Relaxed point defects in Y5Si4 (P21/c)

Each is one defect in a periodic cell, named by the atoms that it adds and removes. Nearby atoms may have rearranged, and its site needn't be the most stable one. Unless it was free, the lattice is the bulk crystal's, which may come from another functional.

One interstitial N atom (NSi16Y20, net moment 7.3 μB), relaxed in r2SCAN with the lattice free:
37
Lattice="0.2767 -0.0555 -7.4043 0.0021 -7.8038 -0.0575 -14.5629 0.0004 -0.5443" pbc="T T T"
Y -12.89 -5.375 -7.779
Y -8.352 -5.375 -7.609
Si -3.339 -4.792 -7.437
Si -6.431 -7.685 -6.643
Y -3.375 -0.181 -6.461
Si -0.315 -7.685 -6.414
Y -12.439 -1.452 -6.401
Y -8.904 -1.453 -6.269
Si -10.678 -6.85 -6.157
Si -3.406 -2.996 -5.639
Si -13.824 -3.756 -5.373
Y -5.267 -5.387 -5.303
Y -10.711 -4.144 -5.281
Y -1.575 -5.387 -5.165
Si -7.599 -3.756 -5.141
N -10.734 -2.078 -4.65
Y -5.697 -1.493 -4.153
Si -10.754 -0.393 -4.15
Y -13.04 -6.361 -3.99
Y -1.232 -1.493 -3.986
Y -8.486 -6.361 -3.82
Si -3.477 -7.114 -3.738
Y -12.571 -2.468 -2.994
Si -6.588 -4.137 -2.903
Y -9.027 -2.468 -2.862
Y -3.513 -3.84 -2.784
Si -0.438 -4.137 -2.673
Si -10.82 -4.943 -2.375
Si -3.546 -1.026 -1.904
Y -5.415 -6.453 -1.618
Y -10.854 -7.724 -1.467
Y -1.703 -6.453 -1.479
Si -13.871 -0.24 -1.546
Si -7.839 -0.24 -1.32
Si -10.884 -3.076 -0.661
Y -5.859 -2.501 -0.43
Y -1.349 -2.501 -0.262
